Relaxed structures: P63/mmc Cr2AlC(10-10) on F-43m LiZnP(110)

2 cells of Cr2AlC(10-10) on 3 of LiZnP(110), with [1-210] along [001]; the film is strained by +0.7% and −4.2% in the plane and +1.9% along its normal. The learned potential PET-MAD placed the film on the substrate, for up to three pairs of terminations. DFT then relaxed up to 6 Å on each side of the interface, with the rest of the substrate held and the rest of the film rigid, and the same atoms of each slab alone.

The interface (20 Al, 20 C, 40 Cr, 33 Li, 33 P and 33 Zn atoms), relaxed in r2SCAN+rVV10:
179
Lattice="0 5.6894 0 -12.0691 0 0 0 0 48" pbc="T T F"
Li -12.067 5.625 6.853
Li -8.044 5.625 6.853
Li -4.021 5.625 6.853
P -10.056 1.413 7.044
P -6.033 1.413 7.044
P -2.01 1.413 7.044
Zn -8.046 2.505 7.486
Zn -4.023 2.505 7.486
Zn 0 2.505 7.486
Zn -10.056 0.046 9.039
Zn -6.033 0.046 9.039
Zn -2.01 0.046 9.039
P -8.045 4.304 9.039
P -4.022 4.304 9.039
P 0.001 4.304 9.039
Li -10.057 2.892 9.142
Li -6.034 2.892 9.142
Li -2.011 2.892 9.142
P -10.057 1.417 11.096
P -6.034 1.417 11.096
P -2.011 1.417 11.096
Zn -8.046 2.832 11.089
Zn -4.023 2.832 11.089
Zn 0 2.832 11.089
Li -12.067 5.682 11.08
Li -8.044 5.682 11.08
Li -4.021 5.682 11.08
Zn -10.058 0 13.084
Zn -6.035 0 13.084
Zn -2.011 0 13.084
Li -10.058 2.845 13.084
Li -6.035 2.845 13.084
Li -2.011 2.845 13.084
P -8.046 4.267 13.084
P -4.023 4.267 13.084
P 0 4.267 13.084
Li -8.046 0 15.096
Li -4.023 0 15.096
Li 0 0 15.096
P -10.058 1.422 15.096
P -6.035 1.422 15.096
P -2.011 1.422 15.096
Zn -8.046 2.845 15.096
Zn -4.023 2.845 15.096
Zn 0 2.845 15.096
Zn -10.058 0 17.108
Zn -6.035 0 17.108
Zn -2.011 0 17.108
Li -10.058 2.845 17.108
Li -6.035 2.845 17.108
Li -2.011 2.845 17.108
P -8.046 4.267 17.108
P -4.023 4.267 17.108
P 0 4.267 17.108
Li -8.046 0 19.119
Li -4.023 0 19.119
Li 0 0 19.119
P -10.058 1.422 19.119
P -6.035 1.422 19.119
P -2.011 1.422 19.119
Zn -8.046 2.845 19.119
Zn -4.023 2.845 19.119
Zn 0 2.845 19.119
Zn -10.058 0 21.131
Zn -6.035 0 21.131
Zn -2.011 0 21.131
Li -10.058 2.845 21.131
Li -6.035 2.845 21.131
Li -2.011 2.845 21.131
P -8.046 4.267 21.131
P -4.023 4.267 21.131
P 0 4.267 21.131
Li -3.994 0.044 23.108
Li -0.019 0.025 23.111
P -6.064 1.444 23.121
P -2.011 1.457 23.131
Li -8.07 5.655 23.117
P -10.035 1.447 23.171
Zn -3.997 2.839 23.152
Zn -8.07 2.885 23.151
Zn -0.006 2.867 23.163
Zn -10.166 5.565 25.031
Zn -5.968 5.594 24.953
Zn -1.978 5.649 25.045
P -3.982 4.295 25.105
P -0.05 4.264 25.072
Li -5.897 2.816 25.157
P -8.035 4.293 25.287
Li -10.262 2.862 25.42
Li -8.078 1.401 25.504
Li -1.957 2.686 25.526
P -6.008 1.249 27.102
P -1.894 0.78 27.228
P -10.014 1.179 27.175
Zn -4.894 4.248 27.27
Li -11.796 4.742 27.524
Al -7.99 4.227 27.95
Zn -0.155 1.898 28.13
Zn -3.718 1.706 28.151
Al -7.965 1.414 28.353
Li -2.36 4.511 28.821
Cr -10.007 2.796 29.076
Cr -5.869 2.798 29.061
Cr -5.915 5.676 29.115
Cr -9.934 5.682 29.171
C -11.084 4.262 29.708
C -4.804 4.26 29.803
C -11.077 1.396 29.872
C -4.813 1.394 29.886
Al -7.951 2.862 30.62
Cr -12.041 2.857 30.698
Cr -12.012 5.655 30.727
Al -7.935 5.657 30.666
Cr -3.868 2.846 30.756
Cr -3.896 5.667 30.784
Cr -9.951 1.418 31.49
Cr -5.966 1.417 31.492
Al -1.914 1.404 31.469
Cr -9.955 4.244 31.479
Cr -5.97 4.243 31.485
Al -1.92 4.262 31.532
C -11.005 2.832 32.305
C -4.922 2.83 32.324
C -11.002 5.675 32.308
C -4.932 5.676 32.331
Al -7.962 1.416 33.12
Al -7.965 4.249 33.126
Cr -12.015 1.413 33.179
Cr -3.904 1.411 33.191
Cr -12.012 4.25 33.176
Cr -3.909 4.252 33.19
Cr -9.95 2.833 33.967
Cr -5.977 2.833 33.974
Al -1.925 2.83 33.979
Cr -9.95 5.676 33.967
Cr -5.979 5.676 33.976
Al -1.924 5.679 33.979
C -10.979 1.409 34.815
C -4.945 1.409 34.815
C -10.979 4.254 34.815
C -4.945 4.254 34.815
Cr -12.004 2.83 35.641
Al -7.964 2.836 35.6
Cr -3.92 2.834 35.639
Cr -12.004 5.675 35.641
Al -7.964 5.68 35.6
Cr -3.92 5.679 35.639
Cr -9.899 1.411 36.421
Cr -6.026 1.408 36.42
Al -1.928 1.412 36.449
Cr -9.899 4.256 36.421
Cr -6.026 4.253 36.42
Al -1.928 4.257 36.449
C -10.909 2.835 37.268
C -5.018 2.831 37.269
C -10.909 5.679 37.268
C -5.018 5.676 37.269
Cr -11.938 1.414 38.106
Al -7.964 1.413 38.14
Cr -3.988 1.409 38.102
Cr -11.938 4.258 38.106
Al -7.964 4.258 38.14
Cr -3.988 4.254 38.102
Al -1.926 2.837 38.814
Al -1.926 5.681 38.814
Cr -9.945 2.834 38.898
Cr -5.981 2.832 38.901
Cr -9.945 5.678 38.898
Cr -5.981 5.677 38.901
C -10.852 1.411 39.869
C -5.069 1.411 39.869
C -10.852 4.255 39.869
C -5.069 4.255 39.869
Cr -12.04 2.833 40.313
Cr -3.881 2.832 40.313
Cr -12.04 5.678 40.313
Cr -3.881 5.677 40.313
Al -1.926 1.412 41.273
Al -1.926 4.257 41.273

The strained slab of P63/mmc Cr2AlC(10-10) alone (20 Al, 20 C and 40 Cr atoms), relaxed in r2SCAN+rVV10:
80
Lattice="0 5.6894 0 -12.0691 0 0 0 0 26.88" pbc="T T F"
Al -7.966 1.482 6.91
Al -7.966 4.326 6.91
Cr -9.937 0.059 7.893
Cr -5.995 0.059 7.893
Cr -9.937 2.904 7.893
Cr -5.995 2.904 7.893
C -11.101 1.482 8.378
C -4.831 1.482 8.379
C -11.101 4.326 8.379
C -4.831 4.326 8.379
Cr -12.007 0.059 9.349
Cr -3.925 0.059 9.35
Cr -12.007 2.904 9.349
Cr -3.925 2.904 9.35
Al -7.966 0.06 9.388
Al -7.966 2.904 9.388
Cr -9.992 1.482 10.144
Cr -5.94 1.482 10.144
Al -1.932 1.482 10.079
Cr -9.992 4.326 10.145
Cr -5.94 4.327 10.145
Al -1.932 4.327 10.078
C -11.039 0.059 10.969
C -4.894 0.059 10.97
C -11.039 2.904 10.969
C -4.894 2.904 10.97
Cr -12.045 1.481 11.838
Al -7.966 1.482 11.779
Cr -3.888 1.482 11.837
Cr -12.045 4.326 11.838
Al -7.966 4.327 11.779
Cr -3.888 4.326 11.838
Cr -9.961 0.059 12.612
Cr -5.972 0.059 12.613
Al -1.932 0.06 12.634
Cr -9.961 2.904 12.612
Cr -5.972 2.904 12.613
Al -1.932 2.904 12.634
C -10.983 1.481 13.458
C -4.949 1.481 13.458
C -10.983 4.326 13.458
C -4.949 4.326 13.458
Al -7.968 0.063 14.242
Al -7.968 2.907 14.242
Cr -12.008 0.057 14.283
Cr -3.924 0.061 14.282
Cr -12.008 2.902 14.283
Cr -3.924 2.906 14.282
Cr -9.903 1.483 15.064
Cr -6.03 1.48 15.062
Al -1.932 1.484 15.091
Cr -9.903 4.328 15.064
Cr -6.03 4.324 15.062
Al -1.932 4.329 15.091
C -10.913 0.062 15.911
C -5.022 0.058 15.911
C -10.913 2.906 15.911
C -5.022 2.903 15.911
Cr -11.941 1.486 16.749
Cr -3.992 1.481 16.744
Cr -11.941 4.33 16.749
Cr -3.992 4.326 16.744
Al -7.968 1.485 16.782
Al -7.968 4.33 16.782
Cr -9.949 0.061 17.541
Cr -5.984 0.059 17.543
Al -1.93 0.064 17.456
Cr -9.949 2.905 17.541
Cr -5.984 2.904 17.543
Al -1.93 2.908 17.456
C -10.856 1.482 18.512
C -5.073 1.482 18.511
C -10.856 4.327 18.512
C -5.073 4.327 18.511
Cr -12.044 0.06 18.956
Cr -3.885 0.059 18.956
Cr -12.044 2.905 18.956
Cr -3.885 2.904 18.956
Al -1.93 1.484 19.916
Al -1.93 4.329 19.916
